Relaxed crystal structures

TiCo7Ga16 (I4/mmm), relaxed in r2SCAN:
{"group": "I4/mmm", "cell": {"a": 8.296, "c": 10.691}, "sites": [["Ti", "2a", 0, 0, 0], ["Co", "2b", 0, 0, 0.5], ["Co", "4e", 0, 0, 0.2506], ["Co", "4c", 0, 0.5, 0], ["Co", "4d", 0, 0.5, 0.25], ["Ga", "16n", 0, 0.2574, 0.1311], ["Ga", "16n", 0, 0.2515, 0.3757]]}

ZrCo7Ga16 (I4/mmm), relaxed in r2SCAN:
{"group": "I4/mmm", "cell": {"a": 8.347, "c": 10.902}, "sites": [["Zr", "2a", 0, 0, 0], ["Co", "2b", 0, 0, 0.5], ["Co", "4e", 0, 0, 0.2577], ["Co", "4c", 0, 0.5, 0], ["Co", "4d", 0, 0.5, 0.25], ["Ga", "16n", 0, 0.2614, 0.1379], ["Ga", "16n", 0, 0.2524, 0.3782]]}

ScCo7Ga16 (I4/mmm), relaxed in r2SCAN:
{"group": "I4/mmm", "cell": {"a": 8.335, "c": 10.802}, "sites": [["Sc", "2a", 0, 0, 0], ["Co", "2b", 0, 0, 0.5], ["Co", "4e", 0, 0, 0.2513], ["Co", "4c", 0, 0.5, 0], ["Co", "4d", 0, 0.5, 0.25], ["Ga", "16n", 0, 0.261, 0.1348], ["Ga", "16n", 0, 0.2511, 0.3765]]}

ScCo7Ga16 (C2/m), relaxed in r2SCAN:
{"group": "C2/m", "cell": {"a": 11.2, "b": 11.444, "c": 6.475, "beta": 116.78}, "sites": [["Sc", "2a", 0, 0, 0], ["Co", "2b", 0, 0.5, 0], ["Co", "4i", 0.2624, 0, 0.0131], ["Co", "8j", 0.1173, 0.2362, 0.4614], ["Ga", "8j", 0.2175, 0.1318, 0.2648], ["Ga", "8j", 0.4452, 0.1296, 0.2503], ["Ga", "8j", 0.6844, 0.1255, 0.2505], ["Ga", "8j", 0.9172, 0.1258, 0.2595]]}

ScCo7Ga16 (C2/m), relaxed in r2SCAN:
{"group": "C2/m", "cell": {"a": 16.69, "b": 8.333, "c": 6.796, "beta": 127.63}, "sites": [["Sc", "2a", 0, 0, 0], ["Co", "2b", 0, 0.5, 0], ["Co", "4i", 0.2522, 0, -0.0089], ["Co", "4i", 0.1265, 0, 0.4902], ["Co", "4i", 0.3758, 0, 0.4874], ["Ga", "4i", 0.1984, 0, 0.2616], ["Ga", "4i", 0.4388, 0, 0.2511], ["Ga", "4i", 0.686, 0, 0.2533], ["Ga", "4i", 0.9332, 0, 0.2627], ["Ga", "8j", 0.0664, 0.2626, 0.2702], ["Ga", "8j", 0.3123, 0.2486, 0.2467]]}

ScCo7Ga16 (P1), relaxed in r2SCAN:
{"group": "P1", "cell": {"a": 8.427, "b": 6.551, "c": 7.895, "alpha": 80.83, "beta": 56.72, "gamma": 91.45}, "sites": [["Sc", "1a", 0.0947, 0.9073, 0.3411], ["Co", "1a", 0.872, 0.2411, 0.2399], ["Co", "1a", 0.7374, 0.4945, 0.5039], ["Co", "1a", 0.6326, 0.7432, 0.7462], ["Co", "1a", 0.5168, 0.0022, -0.0012], ["Co", "1a", 0.3828, 0.2626, 0.2436], ["Co", "1a", 0.2438, 0.5205, 0.5], ["Co", "1a", 0.125, 0.7972, 0.7616], ["Ga", "1a", 0.0344, 0.0279, 0.002], ["Ga", "1a", 0.7228, 0.8741, 0.3812], ["Ga", "1a", 0.7116, 0.1229, 0.6142], ["Ga", "1a", 0.5199, 0.3648, 0.8796], ["Ga", "1a", 0.4249, 0.633, 0.1306], ["Ga", "1a", 0.4193, 0.8962, 0.3644], ["Ga", "1a", 0.1767, 0.1474, 0.5979], ["Ga", "1a", 0.0542, 0.4169, 0.8695], ["Ga", "1a", 0.9676, 0.6237, 0.1422], ["Ga", "1a", 0.0764, 0.3748, 0.3434], ["Ga", "1a", 0.8994, 0.5509, 0.6827], ["Ga", "1a", 0.8194, 0.8828, 0.8533], ["Ga", "1a", 0.7151, 0.2168, 0.0478], ["Ga", "1a", 0.5592, 0.375, 0.3765], ["Ga", "1a", 0.4212, 0.6228, 0.6406], ["Ga", "1a", 0.3275, 0.8666, 0.8982]]}
